Relaxed structures from a DFT study of a Si vacancy near the interface of SiO2 on the polar faces of 4H-SiC

They can include metastable forms and reference structures, such as a clean host or a free molecule. Learned potentials proposed many of the starting structures, and made any amorphous part.

A periodic cell (C91H8O63Si119, charge +4), relaxed in r2SCAN:
281
Lattice="11.0972 0 0 -0.4268 11.089 0 -0.8096 0.6209 25.9901" pbc="T T T"
C 4.058 4.629 0.455
C 4.927 1.627 0.63
C 3.169 7.631 0.573
C 10.846 0.117 0.743
C 7.952 1.048 0.725
C 1.877 2.387 0.734
C 0.969 5.3 0.701
C 6.17 6.866 0.652
C 8.279 9.031 0.679
C 2.314 10.565 0.728
C 10.002 3.058 0.781
C 7.016 3.899 0.79
C 9.195 6.067 0.788
C 0.184 8.293 0.774
C 5.297 9.799 0.791
Si 2.776 5.865 1.067
Si 3.619 2.889 1.191
Si 5.711 5.153 1.208
Si 7.029 10.319 1.244
Si 1.451 0.664 1.35
Si 6.575 2.179 1.335
Si 7.863 7.334 1.316
Si 4.869 8.054 1.252
Si 1.893 8.831 1.297
Si 9.98 9.509 1.35
Si 4.023 11.036 1.337
Si 0.597 3.581 1.362
Si 8.729 4.326 1.374
Si -0.216 6.601 1.416
Si 9.628 1.369 1.479
C 3.613 2.876 3.136
C 2.986 5.909 3.134
C 1.466 0.672 3.24
C 6.566 2.192 3.23
C 0.643 3.648 3.249
C 5.547 5.283 3.193
C 7.902 7.324 3.208
C 4.82 7.816 3.215
C 1.901 8.811 3.2
C 10.002 9.525 3.24
C 7.002 10.288 3.18
C 4.04 10.982 3.228
C 9.592 1.398 3.322
C 8.694 4.386 3.254
C 4.451 6.336 3.308
C -0.159 6.57 3.273
Si 6.155 0.435 3.845
Si 3.183 1.15 3.837
Si 5.255 3.436 3.814
Si 2.4 4.143 3.795
Si 7.385 5.646 3.828
Si 1.575 7.089 3.826
Si 6.577 8.51 3.807
Si 3.596 9.234 3.834
Si 0.218 1.91 3.903
Si 8.283 2.649 3.874
Si 10.44 4.862 3.874
Si 9.615 7.81 3.869
Si 0.615 10.035 3.86
Si 8.715 10.745 3.883
C 6.165 0.429 5.742
C 3.189 1.163 5.747
C 5.289 3.426 5.726
C 2.378 4.151 5.719
C 7.394 5.622 5.729
C 1.552 7.071 5.732
C 6.569 8.536 5.717
C 3.619 9.258 5.741
C 0.209 1.909 5.782
C 8.291 2.642 5.758
C 10.435 4.86 5.757
C 9.6 7.806 5.757
C 0.628 10.029 5.762
C 8.719 10.751 5.768
Si 1.483 0.671 6.397
Si 9.579 1.403 6.376
Si 6.587 2.153 6.371
Si 3.611 2.884 6.388
Si 0.636 3.643 6.375
Si 8.716 4.365 6.364
Si 5.732 5.107 6.419
Si 2.76 5.839 6.441
Si -0.202 6.575 6.366
Si 7.877 7.333 6.362
Si 4.897 8.098 6.436
Si 1.908 8.803 6.391
Si 10.015 9.536 6.393
Si 7.009 10.287 6.388
Si 4.046 11.023 6.385
C 8.727 4.368 8.242
C -0.202 6.587 8.242
C 7.865 7.338 8.235
C 1.482 0.675 8.287
C 9.578 1.398 8.254
C 6.578 2.135 8.254
C 3.615 2.889 8.285
C 0.649 3.637 8.257
C 5.72 5.123 8.27
C 2.774 5.847 8.304
C 4.889 8.059 8.291
C 1.913 8.8 8.279
C 10.014 9.541 8.277
C 7.013 10.281 8.279
C 4.037 11.018 8.281
Si 7 3.855 8.847
Si 9.17 6.122 8.829
Si 7.877 0.922 8.917
Si 4.884 1.651 8.946
Si 1.911 2.401 8.932
Si 10.039 3.114 8.853
Si 4.035 4.6 8.95
Si 1.05 5.349 8.927
Si 6.179 6.837 8.917
Si 3.186 7.576 8.947
Si 0.202 8.308 8.909
Si 8.303 9.053 8.908
Si 5.315 9.798 8.937
Si 2.333 10.527 8.922
Si -0.659 11.271 8.913
C 10.054 3.1 10.725
C 6.983 3.853 10.695
C 9.165 6.128 10.678
C 7.879 0.927 10.828
C 1.909 2.416 10.835
C 4.039 4.613 10.843
C 1.056 5.35 10.831
C 6.169 6.836 10.8
C 3.195 7.574 10.839
C 0.196 8.301 10.796
C 8.297 9.05 10.801
C 5.31 9.788 10.834
C 2.329 10.528 10.807
C -0.667 11.282 10.802
C 4.88 1.654 10.873
Si 8.718 4.377 11.117
Si 1.469 0.685 11.43
Si 5.768 5.102 11.416
Si -0.259 6.57 11.423
Si 7.881 7.312 11.412
Si 1.891 8.81 11.447
Si 10.01 9.553 11.418
Si 9.583 1.432 11.48
Si 6.604 2.169 11.474
Si 3.6 2.906 11.531
Si 0.604 3.631 11.484
Si 2.762 5.852 11.489
Si 4.901 8.07 11.495
Si 7.02 10.288 11.462
Si 4.019 11.005 11.504
C 8.767 4.315 12.842
C 1.485 0.677 13.277
C 5.833 5.073 13.284
C -0.278 6.531 13.317
C 7.914 7.261 13.298
C 1.882 8.795 13.311
C 10.024 9.555 13.28
C 7.028 10.275 13.341
C 9.594 1.446 13.445
C 6.628 2.172 13.399
C 0.577 3.624 13.42
C 2.793 5.859 13.383
C 4.93 8.052 13.422
C 4.024 10.974 13.413
C 3.592 2.92 13.48
Si 7.638 5.443 13.838
Si 8.354 2.879 13.924
Si 10.201 4.799 13.891
Si 1.42 7.08 13.941
Si 9.599 7.821 13.889
Si 0.617 10.053 13.925
Si 6.167 0.428 14.005
Si 3.166 1.15 14.001
Si 0.231 1.878 14.036
Si 5.351 3.415 14.007
Si 4.558 6.302 13.967
Si 6.664 8.531 14.003
Si 8.729 10.778 13.972
Si 2.246 4.202 14.088
Si 3.554 9.218 14.078
C 8.713 4.418 15.169
H 1.25 7.154 15.384
O 9.541 7.952 15.508
O 6.047 0.424 15.604
O 2.963 1.022 15.618
O 5.528 3.631 15.621
O 4.813 6.157 15.576
O 6.998 8.559 15.617
O 0.668 10.224 15.556
O 8.737 10.517 15.589
O 0.449 1.672 15.675
O 1.968 4.488 15.68
O 3.32 8.924 15.67
Si 8.491 9.01 16.184
Si 1.538 0.55 16.271
H 8.686 4.462 16.256
Si 5.187 4.911 16.572
Si 2.382 5.125 17.138
O 2.433 6.741 17.103
Si 6.233 0.729 17.182
H 10.454 1.833 17.208
Si 3.077 8.234 17.154
O 7.467 1.763 17.299
O 3.863 4.552 17.414
O 6.272 5.283 17.691
O 8.758 8.96 17.74
O 4.898 1.433 17.777
O 4.549 8.159 17.79
O 6.099 10.374 17.864
O 1.23 11.511 17.858
O 10.014 1.511 18.003
O 2.087 9.111 18.076
O 1.479 4.553 18.342
Si 8.597 2.151 18.397
O 8.719 3.775 18.489
O 8.953 6.473 18.694
Si 5.583 9.046 18.653
Si 8.39 7.969 18.971
Si 1.471 10.319 18.97
O 6.778 8.043 19.063
Si 4.561 2.2 19.175
O 2.996 2.583 19.278
Si 5.893 5.028 19.298
O 5.494 3.471 19.426
Si 8.713 5.066 19.477
O 0.043 10.011 19.638
Si 1.878 3.669 19.664
O 8.115 1.466 19.783
H 4.839 5.92 19.771
O 4.84 9.545 19.979
O 0.534 2.955 20.219
O 7.25 5.213 20.157
O 2.489 10.651 20.201
O 4.958 1.15 20.331
O 9.045 8.566 20.306
O 9.824 4.852 20.622
Si 4.046 10.745 20.684
Si 10.077 9.699 20.812
O 2.431 4.636 20.873
Si 8.651 1.168 21.273
Si -0.519 3.583 21.291
O 9.234 10.989 21.301
O 9.504 2.474 21.739
O 1.054 6.706 21.727
Si 1.634 5.247 22.145
O -0.224 9.057 22.076
O 7.348 0.915 22.229
O 4.516 10.625 22.237
O 0.395 4.227 22.5
Si 0.197 7.655 22.713
Si 5.615 11.498 23.053
O 9.972 6.812 23.183
O 2.524 5.513 23.485
O 5.213 1.54 23.832
O 1.145 7.924 24.019
O 8.814 4.486 24.11
O 4.152 3.701 24.213
O 3.952 8.2 24.237
O 9.75 2.049 24.318
O 5.093 5.994 24.283
O 6.713 8.237 24.252
O 2.402 10.143 24.308
O 8.712 10.382 24.317
O 6.143 10.645 24.325
O -0.006 11.249 24.313
O 2.602 1.619 24.358
Si 9.6 5.891 24.434
Si 3.689 5.174 24.536
Si 4.075 2.201 24.716
Si 2.446 8.581 24.692
Si 5.339 7.523 24.752
Si 7.323 9.675 24.801
Si 1.495 11.339 24.861
Si 9.627 11.637 24.853
Si 8.78 3.136 25.028
O 7.42 2.161 25.331
O -0.083 5.683 25.277
O 8.593 6.796 25.355
H 0.977 3.02 25.629
H 6.218 4.524 25.682
H -0.653 8.865 25.669
H 4.453 10.399 25.684

A periodic cell (C91H8O63Si119, charge +4), relaxed in r2SCAN:
281
Lattice="11.0972 0 0 -0.4268 11.089 0 -0.8096 0.6209 25.9901" pbc="T T T"
C 4.072 4.611 0.513
C 4.949 1.601 0.64
C 3.173 7.612 0.614
C 10.871 0.085 0.749
C 7.987 1 0.721
C 1.91 2.367 0.749
C 6.164 6.831 0.73
C 8.287 8.995 0.697
C 2.33 10.543 0.745
C 10.05 3.019 0.784
C 7.079 3.833 0.758
C 1.011 5.29 0.763
C 9.21 6.038 0.802
C 0.193 8.268 0.79
C 5.306 9.742 0.842
Si 5.779 5.077 1.087
Si 3.646 2.869 1.214
Si 2.81 5.875 1.2
Si 6.617 2.119 1.318
Si 7.877 7.295 1.333
Si 1.895 8.812 1.318
Si 7.042 10.275 1.263
Si 4.041 11.008 1.345
Si 1.473 0.645 1.356
Si 0.638 3.563 1.377
Si 8.786 4.283 1.361
Si -0.204 6.573 1.426
Si 4.84 8.01 1.374
Si 9.991 9.48 1.357
Si 9.658 1.332 1.478
C 3.674 2.937 3.143
C 1.489 0.674 3.246
C 6.634 2.116 3.209
C 8.77 4.317 3.239
C 7.847 7.261 3.218
C 1.895 8.812 3.22
C 9.995 9.497 3.247
C 7.016 10.251 3.194
C 4.047 11.014 3.232
C 9.627 1.36 3.319
C 0.682 3.631 3.262
C 2.971 5.947 3.255
C -0.193 6.557 3.283
C 4.777 7.852 3.31
Si 5.38 3.346 3.817
Si 7.488 5.527 3.838
Si 6.178 0.397 3.855
Si 3.202 1.179 3.851
Si 0.238 1.899 3.911
Si 8.334 2.596 3.872
Si 2.409 4.16 3.856
Si 10.478 4.835 3.886
Si 1.489 7.118 3.883
Si 9.584 7.785 3.883
Si 6.559 8.501 3.861
Si 3.559 9.316 3.883
Si 0.608 10.036 3.869
Si 8.723 10.722 3.891
C 4.137 6.646 3.97
C 4.373 6.419 5.483
C 6.167 0.422 5.744
C 3.185 1.185 5.748
C 5.312 3.399 5.7
C 2.34 4.127 5.745
C 7.424 5.595 5.709
C 6.585 8.567 5.738
C 0.201 1.901 5.787
C 8.3 2.627 5.752
C 10.437 4.852 5.762
C 1.468 7.093 5.754
C 9.573 7.806 5.76
C 3.589 9.327 5.757
C 0.615 10.037 5.765
C 8.721 10.754 5.773
Si 5.698 5.138 6.267
Si 2.731 5.852 6.349
Si 4.874 8.098 6.336
Si 1.479 0.675 6.397
Si 9.581 1.395 6.378
Si 6.594 2.142 6.36
Si 3.607 2.898 6.378
Si 0.628 3.627 6.38
Si 8.723 4.351 6.356
Si -0.235 6.582 6.372
Si 7.858 7.334 6.351
Si 1.892 8.815 6.399
Si 10.006 9.536 6.393
Si 7.016 10.287 6.39
Si 4.033 11.045 6.388
C 6.57 2.14 8.241
C 8.717 4.37 8.233
C 5.691 5.145 8.17
C 2.759 5.86 8.247
C -0.222 6.591 8.244
C 7.852 7.337 8.223
C 4.87 8.065 8.23
C 1.474 0.68 8.287
C 9.57 1.4 8.256
C 3.611 2.896 8.272
C 0.635 3.638 8.261
C 1.897 8.81 8.28
C 10.004 9.544 8.277
C 7.006 10.288 8.278
C 4.027 11.032 8.279
Si 6.97 3.877 8.799
Si 9.154 6.125 8.82
Si 7.867 0.926 8.912
Si 4.877 1.659 8.936
Si 1.906 2.407 8.924
Si 10.026 3.117 8.851
Si 4.022 4.62 8.898
Si 1.049 5.358 8.903
Si 6.151 6.843 8.864
Si 3.18 7.577 8.908
Si 0.191 8.31 8.904
Si 8.291 9.054 8.898
Si 5.301 9.79 8.908
Si 2.327 10.533 8.918
Si -0.666 11.273 8.91
C 10.042 3.103 10.726
C 6.962 3.867 10.658
C 9.151 6.133 10.668
C 7.868 0.935 10.82
C 1.9 2.421 10.826
C 4.027 4.623 10.806
C 1.047 5.355 10.812
C 6.153 6.841 10.761
C 3.184 7.578 10.812
C 0.184 8.305 10.79
C 8.286 9.055 10.79
C 5.299 9.79 10.812
C 2.319 10.534 10.802
C -0.677 11.287 10.799
C 4.87 1.661 10.861
Si 8.692 4.388 11.094
Si 1.459 0.691 11.423
Si 5.748 5.114 11.384
Si -0.271 6.574 11.408
Si 7.861 7.318 11.388
Si 1.882 8.814 11.432
Si 9.998 9.556 11.411
Si 7.005 10.293 11.447
Si 9.57 1.436 11.477
Si 6.59 2.181 11.454
Si 3.591 2.918 11.511
Si 0.595 3.639 11.475
Si 2.752 5.859 11.464
Si 4.887 8.075 11.469
Si 4.01 11.011 11.49
C 8.76 4.307 12.821
C 1.476 0.681 13.27
C 5.823 5.077 13.256
C -0.288 6.533 13.302
C 7.902 7.262 13.276
C 1.875 8.797 13.299
C 10.014 9.558 13.272
C 7.018 10.279 13.328
C 9.584 1.447 13.441
C 6.617 2.179 13.379
C 0.569 3.628 13.412
C 2.785 5.862 13.362
C 4.921 8.055 13.399
C 4.017 10.979 13.402
C 3.584 2.927 13.463
Si 7.621 5.449 13.814
Si 8.342 2.878 13.908
Si 10.191 4.801 13.872
Si 4.549 6.306 13.946
Si 1.412 7.081 13.926
Si 9.587 7.821 13.873
Si 0.609 10.056 13.916
Si 6.16 0.435 13.992
Si 3.158 1.156 13.989
Si 0.223 1.881 14.03
Si 5.343 3.421 13.987
Si 6.653 8.535 13.986
Si 8.719 10.779 13.964
Si 2.238 4.208 14.076
Si 3.547 9.221 14.064
C 8.695 4.426 15.142
H 1.246 7.151 15.37
O 9.526 7.946 15.492
O 0.664 10.227 15.548
O 6.053 0.44 15.592
O 2.957 1.029 15.607
O 5.528 3.639 15.599
O 4.811 6.162 15.554
O 6.987 8.559 15.601
O 8.726 10.515 15.58
O 0.442 1.675 15.669
O 1.965 4.496 15.67
O 3.321 8.929 15.658
H 8.664 4.476 16.23
Si 8.479 9.007 16.171
Si 1.534 0.553 16.263
Si 5.187 4.917 16.553
Si 2.384 5.132 17.127
O 2.436 6.747 17.091
Si 3.078 8.242 17.145
Si 6.232 0.736 17.173
H 10.446 1.827 17.197
O 7.462 1.771 17.307
O 3.866 4.556 17.395
O 6.274 5.29 17.669
O 8.755 8.956 17.726
O 4.892 1.435 17.765
O 4.548 8.169 17.787
O 6.097 10.379 17.852
O 1.228 11.514 17.85
O 10.012 1.508 17.997
O 2.087 9.116 18.068
O 1.488 4.565 18.34
Si 8.599 2.152 18.402
O 8.727 3.776 18.494
Si 5.585 9.054 18.648
O 8.958 6.478 18.695
Si 8.392 7.974 18.965
Si 1.476 10.325 18.965
O 6.779 8.048 19.055
Si 4.562 2.206 19.163
O 2.997 2.59 19.273
Si 5.894 5.035 19.277
O 5.495 3.479 19.405
Si 8.715 5.071 19.478
O 0.053 10.014 19.644
Si 1.883 3.679 19.662
H 4.839 5.928 19.747
O 8.128 1.464 19.791
O 4.852 9.557 19.98
O 7.246 5.22 20.145
O 0.536 2.971 20.216
O 2.5 10.661 20.19
O 4.967 1.162 20.321
O 9.045 8.58 20.297
O 9.82 4.86 20.631
Si 4.056 10.759 20.68
Si 10.084 9.7 20.816
O 2.442 4.641 20.875
Si 8.663 1.169 21.281
Si -0.516 3.593 21.295
O 9.25 10.993 21.313
O 9.512 2.479 21.745
O 1.077 6.716 21.735
Si 1.646 5.252 22.146
O -0.226 9.045 22.079
O 7.362 0.912 22.24
O 4.517 10.646 22.237
O 0.407 4.234 22.5
Si 0.214 7.654 22.728
Si 5.628 11.494 23.064
O 10.01 6.79 23.208
O 2.535 5.52 23.494
O 5.244 1.545 23.856
O 1.157 7.929 24.035
O 8.888 4.456 24.128
O 4.116 3.682 24.239
O 9.819 2.013 24.314
O 3.954 8.152 24.273
O 6.707 8.2 24.312
O 2.448 10.116 24.349
O 8.715 10.355 24.331
O 6.144 10.609 24.32
O 0.018 11.178 24.327
O 2.615 1.581 24.365
O 5.104 5.956 24.353
Si 9.662 5.87 24.47
Si 3.676 5.16 24.556
Si 4.08 2.175 24.731
Si 2.455 8.554 24.738
Si 5.334 7.498 24.803
Si 7.326 9.653 24.824
Si 1.516 11.301 24.879
Si 9.655 11.596 24.861
Si 8.847 3.096 25.03
O 7.493 2.103 25.323
O -0.018 5.682 25.316
O 8.62 6.764 25.362
H 1.019 3.005 25.643
H 6.303 4.426 25.649
H -0.638 8.839 25.684
H 4.45 10.311 25.737

A periodic cell (C91H8O63Si119, net moment 2 μB), relaxed in r2SCAN:
281
Lattice="11.0972 0 0 -0.4268 11.089 0 -0.8096 0.6209 25.9901" pbc="T T T"
C 4.027 4.658 0.54
C 4.911 1.677 0.643
C 7.933 1.094 0.744
C 3.134 7.655 0.668
C 8.246 9.066 0.735
C 10.824 0.138 0.774
C 1.856 2.406 0.768
C 9.983 3.091 0.801
C 0.964 5.332 0.785
C 9.153 6.104 0.831
C 0.142 8.312 0.797
C 5.285 9.861 0.821
C 2.292 10.588 0.762
C 6.971 3.962 0.866
C 6.064 6.942 0.857
Si 3.597 2.918 1.246
Si 2.774 5.883 1.247
Si 1.848 8.838 1.337
Si 7.016 10.369 1.283
Si 4.014 11.091 1.347
Si 1.435 0.683 1.385
Si 6.565 2.219 1.366
Si 0.581 3.604 1.4
Si 8.7 4.358 1.415
Si 5.65 5.192 1.404
Si 7.82 7.356 1.385
Si 9.958 9.525 1.389
Si 9.612 1.399 1.502
Si -0.245 6.611 1.453
Si 4.766 8.208 1.528
C 6.578 2.173 3.247
C 3.599 2.883 3.172
C 1.88 8.801 3.217
C 7.055 10.366 3.192
C 4.04 11.055 3.218
C 1.457 0.669 3.263
C 9.599 1.413 3.336
C 0.608 3.623 3.274
C 8.69 4.387 3.285
C 5.548 5.191 3.319
C 2.925 5.84 3.257
C -0.175 6.568 3.301
C 7.9 7.321 3.253
C 9.996 9.529 3.267
Si 3.634 9.277 3.696
Si 2.341 4.11 3.849
Si 6.662 8.618 3.832
Si 6.169 0.444 3.858
Si 3.173 1.164 3.857
Si 0.206 1.904 3.925
Si 8.284 2.648 3.898
Si 5.273 3.378 3.87
Si 10.429 4.854 3.903
Si 7.369 5.627 3.89
Si 1.558 7.063 3.875
Si 9.61 7.804 3.901
Si 0.616 10.026 3.883
Si 8.737 10.772 3.904
C 4.342 5.933 3.981
C 4.431 6.239 5.534
C 3.636 9.251 5.648
C 6.174 0.399 5.745
C 2.33 4.084 5.746
C 6.605 8.549 5.723
C 3.182 1.141 5.755
C 0.196 1.88 5.799
C 8.291 2.622 5.777
C 5.304 3.341 5.757
C 10.438 4.838 5.778
C 7.434 5.586 5.765
C 1.496 7.053 5.755
C 9.593 7.794 5.777
C 0.628 10.012 5.771
C 8.727 10.745 5.78
Si 5.718 5.075 6.339
Si 4.886 8.004 6.258
Si 4.044 10.983 6.347
Si 1.48 0.649 6.404
Si 9.575 1.383 6.391
Si 6.583 2.113 6.381
Si 3.606 2.859 6.396
Si 0.63 3.607 6.389
Si 8.723 4.35 6.379
Si 2.76 5.806 6.357
Si -0.213 6.564 6.377
Si 7.873 7.314 6.366
Si 1.926 8.775 6.354
Si 10.015 9.519 6.401
Si 7.018 10.262 6.39
C 5.715 5.093 8.225
C -0.21 6.565 8.249
C 7.864 7.316 8.238
C 4.881 8.017 8.195
C 1.478 0.651 8.291
C 9.574 1.375 8.262
C 6.58 2.104 8.26
C 3.61 2.858 8.289
C 0.639 3.609 8.265
C 8.728 4.342 8.253
C 2.767 5.818 8.26
C 1.919 8.78 8.254
C 10.014 9.52 8.282
C 7.015 10.259 8.279
C 4.033 10.985 8.255
Si 6.987 3.84 8.832
Si 9.163 6.098 8.831
Si 7.872 0.897 8.917
Si 4.881 1.62 8.929
Si 1.906 2.38 8.929
Si 10.035 3.09 8.858
Si 4.032 4.584 8.912
Si 1.055 5.328 8.906
Si 6.16 6.809 8.868
Si 3.194 7.542 8.891
Si 0.206 8.286 8.892
Si 8.298 9.028 8.903
Si 5.305 9.746 8.886
Si 2.334 10.501 8.904
Si -0.665 11.25 8.911
C 10.048 3.079 10.718
C 6.981 3.833 10.684
C 9.162 6.103 10.678
C 7.876 0.904 10.826
C 1.905 2.391 10.833
C 4.036 4.589 10.82
C 1.053 5.326 10.817
C 6.163 6.812 10.772
C 3.194 7.548 10.806
C 0.197 8.28 10.786
C 8.297 9.028 10.797
C 5.307 9.757 10.803
C 2.327 10.505 10.796
C -0.669 11.258 10.802
C 4.878 1.626 10.86
Si 8.729 4.338 11.107
Si 1.472 0.656 11.412
Si 6.602 2.145 11.449
Si 5.768 5.076 11.388
Si -0.256 6.546 11.398
Si 7.879 7.283 11.388
Si 1.9 8.781 11.415
Si 10.015 9.526 11.399
Si 7.016 10.259 11.436
Si 9.585 1.408 11.457
Si 3.6 2.881 11.499
Si 0.603 3.605 11.461
Si 2.765 5.826 11.453
Si 4.9 8.04 11.456
Si 4.023 10.974 11.472
C 8.735 4.323 12.831
C 1.476 0.659 13.269
C 5.813 5.065 13.27
C -0.286 6.518 13.302
C 7.897 7.255 13.287
C 1.879 8.779 13.293
C 10.016 9.541 13.27
C 7.016 10.262 13.328
C 9.582 1.436 13.435
C 6.617 2.16 13.383
C 0.564 3.61 13.416
C 2.782 5.843 13.361
C 4.917 8.038 13.403
C 4.021 10.961 13.398
C 3.582 2.903 13.464
Si 7.633 5.423 13.805
Si 8.352 2.863 13.888
Si 10.192 4.777 13.858
Si 4.552 6.283 13.926
Si 1.42 7.057 13.901
Si 9.593 7.799 13.854
Si 0.618 10.028 13.891
Si 8.727 10.761 13.932
Si 6.167 0.412 13.968
Si 3.164 1.129 13.963
Si 0.225 1.857 13.998
Si 5.346 3.397 13.965
Si 2.246 4.18 14.05
Si 6.659 8.511 13.968
Si 3.556 9.199 14.034
C 8.715 4.392 15.156
H 1.261 7.132 15.348
O 9.532 7.933 15.487
O 0.672 10.197 15.539
O 6.058 0.43 15.586
O 2.961 1.009 15.596
O 5.511 3.611 15.598
O 4.791 6.15 15.557
O 6.983 8.553 15.603
O 8.73 10.508 15.566
O 0.431 1.645 15.66
O 1.995 4.468 15.669
O 3.328 8.929 15.655
Si 8.482 8.998 16.137
Si 1.534 0.531 16.227
H 8.695 4.434 16.242
Si 5.188 4.901 16.525
Si 6.216 0.748 17.15
H 10.396 1.739 17.107
Si 2.401 5.121 17.108
O 2.446 6.738 17.102
Si 3.078 8.237 17.118
O 7.444 1.783 17.325
O 3.883 4.554 17.416
O 4.878 1.46 17.745
O 6.279 5.272 17.653
O 8.755 8.958 17.705
O 4.54 8.175 17.794
O 1.228 11.499 17.828
O 6.07 10.406 17.874
O 10.009 1.523 17.967
O 2.086 9.097 18.069
O 1.507 4.578 18.343
Si 8.601 2.155 18.393
O 8.728 3.778 18.52
Si 5.577 9.063 18.644
O 8.957 6.486 18.706
Si 8.393 7.991 18.945
Si 1.479 10.321 18.944
O 6.78 8.064 19.048
Si 4.558 2.215 19.15
O 2.998 2.605 19.305
Si 5.888 5.036 19.251
O 5.496 3.48 19.417
Si 8.707 5.08 19.488
Si 1.888 3.71 19.675
H 4.834 5.931 19.719
O 0.063 10.024 19.654
O 8.151 1.468 19.79
O 4.855 9.544 19.995
O 7.23 5.234 20.135
O 0.533 3.005 20.219
O 2.509 10.665 20.169
O 4.979 1.155 20.287
O 9.046 8.599 20.279
O 9.803 4.875 20.651
Si 4.061 10.761 20.676
Si 10.088 9.706 20.822
O 2.435 4.668 20.897
Si 8.662 1.181 21.291
Si -0.514 3.614 21.312
O 9.245 10.998 21.316
O 9.524 2.486 21.743
O 1.063 6.724 21.772
O -0.231 9.047 22.083
O 7.343 0.948 22.225
Si 1.656 5.27 22.195
O 4.514 10.677 22.23
O 0.411 4.241 22.512
Si 0.205 7.666 22.774
Si 5.608 11.543 23.076
O 9.985 6.818 23.229
O 2.533 5.539 23.532
O 5.195 1.593 23.826
O 8.853 4.502 24.12
O 1.14 7.952 24.069
O 4.12 3.747 24.244
O 9.726 2.059 24.338
O 3.915 8.234 24.316
O 6.141 10.674 24.319
O -0.025 11.28 24.337
O 2.603 1.626 24.373
O 5.057 6.048 24.434
O 6.638 8.258 24.408
O 2.366 10.153 24.36
O 8.684 10.396 24.359
Si 9.621 5.909 24.508
Si 3.66 5.21 24.656
Si 4.063 2.243 24.751
Si 2.421 8.601 24.812
Si 5.257 7.575 24.949
Si 7.29 9.702 24.881
Si 1.475 11.361 24.911
Si 9.607 11.654 24.902
Si 8.774 3.165 25.062
O 7.399 2.214 25.335
O -0.057 5.706 25.328
O 8.577 6.8 25.381
H 0.966 3.039 25.663
H -0.7 8.877 25.694
H 4.448 10.39 25.722
H 6.154 4.617 25.761
